Trigonal Cu2TeF6 from first principles

Cu2TeF6 was modelled from Cu2TeCl6 (R-3; itself a constructed crystal) by replacing Cl by F.

How was it computed?
Structure relaxed by r2SCAN+D3(BJ) in our DFT code. Also run on that structure: the hybrid B3PW91 (VASP). Relaxed separately: rVV10 (our DFT code).

Computing times, on virtual CPUs of a shared Intel Xeon server
Method | k-points | One run
r2SCAN+D3(BJ) (our DFT code) | 6×6×6 | 88 s on 1 CPU
rVV10 (our DFT code) | 6×6×6 | 59 s on 1 CPU
B3PW91 (VASP) | 4×4×4 | not given
RPA@r2SCAN (VASP) | n/a | not given
One run is the wall time to compute the 9-atom cell from scratch, at fixed geometry with those k-points, plus any analysis of its bands, orbitals and charges, which differs between methods. The RPA's time for a cell covers about twenty starts of its program, on the primitive cell and several k-meshes, which count as one run.

The cell's proportions changed by 63% as it relaxed. A machine-learned potential finds that this structure, once disturbed, distorts and gains at least 45 meV per atom. Spin-orbit coupling is left out of the properties listed below, though the crystal holds Te. B3PW91 is Becke's global hybrid of three parameters, with PW91 correlation.

Where are the atoms?
data_Cu2TeF6
_symmetry_space_group_name_H-M 'R-3'
_symmetry_Int_Tables_number 148
_cell_length_a 6.124
_cell_length_b 6.124
_cell_length_c 9.947
_cell_angle_alpha 90
_cell_angle_beta 90
_cell_angle_gamma 120
loop_
_atom_site_label
_atom_site_fract_x
_atom_site_fract_y
_atom_site_fract_z
F1 0.3333 0.0043 0.0753
Cu1 0 0 0.275
Te1 0 0 0

What does the calculation predict?
Property | Method and value
Band gap (eV) | r2SCAN+D3(BJ) gives 0.53, B3PW91 gives 2.05, rVV10 gives 0.29
Formation energy (eV/atom) | r2SCAN+D3(BJ) gives −1.576, rVV10 gives −1.567
Volume per atom (Å³) | r2SCAN+D3(BJ) gives 11.96, rVV10 gives 12.90
Harmonic-mean electron mass (m_e) | r2SCAN+D3(BJ) gives 1.068

In r2SCAN+D3(BJ) the gap is indirect; the valence edge is mainly Cu d; the conduction edge is mainly Te p, Cu d and F p. The hybrid HSE06+D3 in the program VASP has no result, as its cell changes shape by over a third as it relaxes.

What is known of its stability?
At 0 K, r2SCAN+D3(BJ) finds it unstable, with imaginary vibration at the zone centre (down to 59i cm⁻¹). The RPA's numerical error is about 5 meV per atom in a crystal with a clear gap and 15 in one without, or at times three times that, so it doesn't resolve smaller differences. In RPA@r2SCAN (VASP), at the r2SCAN+D3(BJ) geometry, this crystal's formation energy from the elements is −1.470 eV/atom.